Relaxed crystal structures

LiY2CBi (P4/mmm), relaxed in r2SCAN:
{"group": "P4/mmm", "cell": {"a": 4.904, "c": 4.426}, "sites": [["Y", "2e", 0, 0.5, 0.5], ["Li", "1c", 0.5, 0.5, 0], ["Bi", "1a", 0, 0, 0], ["C", "1d", 0.5, 0.5, 0.5]]}

Y2PtC (P63/mmc), relaxed in r2SCAN:
{"group": "P6_3/mmc", "cell": {"a": 3.694, "c": 13.341}, "sites": [["Y", "4f", "1/3", "2/3", 0.1011], ["Pt", "2d", "1/3", "2/3", 0.75], ["C", "2a", 0, 0, 0]]}

LiYC (Cmcm), relaxed in r2SCAN:
{"group": "Cmcm", "cell": {"a": 3.96, "b": 8.75, "c": 5.066}, "sites": [["Y", "4c", 0, 0.1576, 0.25], ["Li", "4c", 0, 0.442, 0.25], ["C", "4c", 0, 0.8477, 0.25]]}

YAuC (P63/mmc), relaxed in r2SCAN:
{"group": "P6_3/mmc", "cell": {"a": 3.924, "c": 7.433}, "sites": [["Y", "2a", 0, 0, 0], ["Au", "2c", "1/3", "2/3", 0.25], ["C", "2d", "1/3", "2/3", 0.75]]}
